Relaxed structures from a DFT study of the aqueous cleavage of the Si-N bond of SiF3-NHSiH3 (a cluster model of silicon nitride) by OH⁻; 3 further explicit waters

They can include metastable forms and fragments. Learned potentials proposed many of the starting structures.

The reactants' complex (3 F, 11 H, 1 N, 4 O and 2 Si atoms, charge -1, singlet), relaxed in B3LYP-D4 in a continuum of water:
21
pbc="F F F"
F 2.384 2.42 -0.097
Si 1.039 1.536 0.03
F 0.088 2.192 -1.102
F 0.365 2.113 1.378
N 1.194 -0.075 -0.041
Si 2.511 -1.133 -0.178
O -0.868 -1.139 -1.598
O -2.795 0.426 1.582
O -0.521 -1.193 1.881
O -2.662 0.888 -1.2
H -0.54 -1.19 -2.508
H 3.82 -0.448 -0.394
H 2.336 -2.081 -1.317
H 2.677 -1.984 1.037
H -0.107 -0.765 -1.069
H -2.781 0.618 0.618
H -2.004 -0.142 1.724
H 0.11 -0.792 1.221
H -0.093 -1.069 2.741
H -2.106 1.676 -1.301
H -2.048 0.14 -1.409

The products' complex (3 F, 11 H, 1 N, 4 O and 2 Si atoms, charge -1, singlet), relaxed in B3LYP-D4 in a continuum of water:
21
pbc="F F F"
F 1.554 -1.346 -1.16
Si 1.551 -1.619 0.525
F 1.565 -1.912 2.203
F 2.731 -2.748 0.328
N 0.087 1.603 -0.957
Si -0.56 0.757 -2.333
O 1.999 -0.024 0.747
O -1.811 1.801 1.09
O -0.046 -2.128 0.478
O -1.887 -0.795 2.132
H 2.081 0.234 1.677
H 0.427 0.407 -3.388
H -1.58 1.648 -2.943
H -1.217 -0.488 -1.868
H -1.24 -1.284 1.581
H -1.861 0.124 1.781
H 0.835 1.123 -0.44
H -0.437 -2.098 -0.407
H -1.134 1.764 0.356
H 0.385 2.563 -1.141
H -1.441 2.418 1.739

An intermediate (3 F, 11 H, 1 N, 4 O and 2 Si atoms, charge -1, singlet), relaxed in B3LYP-D4 in a continuum of water:
21
pbc="F F F"
F 2.816 0.503 1.181
Si 1.628 0.652 -0.042
F 0.459 0.815 -1.315
F 2.536 1.805 -0.786
N 0.417 1.115 1.109
Si -1.082 1.925 0.769
O 1.899 -0.923 -0.559
O -1.603 -0.689 -2.318
O -0.3 -2.624 -0.732
O -0.769 -1.593 1.846
H -0.362 -0.718 1.684
H -0.921 3.133 -0.082
H -1.643 2.355 2.076
H -2.068 1.034 0.112
H -2.41 -0.347 -1.906
H -0.893 -0.096 -1.993
H 0.768 1.254 2.057
H -0.892 -2.088 -1.304
H 0.529 -2.094 -0.723
H 2.583 -1.379 -0.046
H -0.691 -2.04 0.973

An intermediate (3 F, 11 H, 1 N, 4 O and 2 Si atoms, charge -1, singlet), relaxed in B3LYP-D4 in a continuum of water:
21
pbc="F F F"
F -1.602 1.931 2.481
Si -0.687 0.947 1.473
F 0.639 1.877 1.741
F -0.928 -0.319 2.499
N 0.535 -0.278 0.518
Si 1.745 -1.199 1.473
O -1.623 1.195 0.176
O -1.077 0.386 -2.151
O 1.384 1.197 -1.906
O -1.082 -2.042 -1.238
H 1 0.27 -0.232
H 2.901 -1.486 0.595
H 2.17 -0.389 2.631
H 1.102 -2.455 1.908
H -1.403 0.858 -0.789
H -1.176 -1.14 -1.692
H -1.692 0.731 -2.812
H 0.42 0.954 -2.106
H 1.374 2.148 -1.725
H -1.949 -2.221 -0.846
H -0.049 -0.965 0.001

An intermediate (3 F, 11 H, 1 N, 4 O and 2 Si atoms, charge -1, singlet), relaxed in B3LYP-D4 in a continuum of water:
21
pbc="F F F"
F -2.286 -1.472 1.092
Si -1.502 -0.2 0.313
F -1.94 -0.804 -1.154
F -2.562 0.877 0.954
N -0.893 1.442 -0.821
Si 0.144 1.103 -2.243
O -0.038 -0.384 0.899
O 0.29 -1.397 3.334
O 1.513 -2.342 -0.073
O 1.916 1.371 0.687
H -1.736 1.947 -1.118
H 0.957 -0.1 -1.987
H 1.018 2.27 -2.5
H -0.765 0.888 -3.388
H 1.187 0.687 0.778
H 0.131 -1.04 2.412
H -0.324 -2.141 3.417
H 0.923 -1.615 0.27
H 1.738 -2.062 -0.972
H -0.417 2.071 -0.166
H 2.648 0.899 0.264
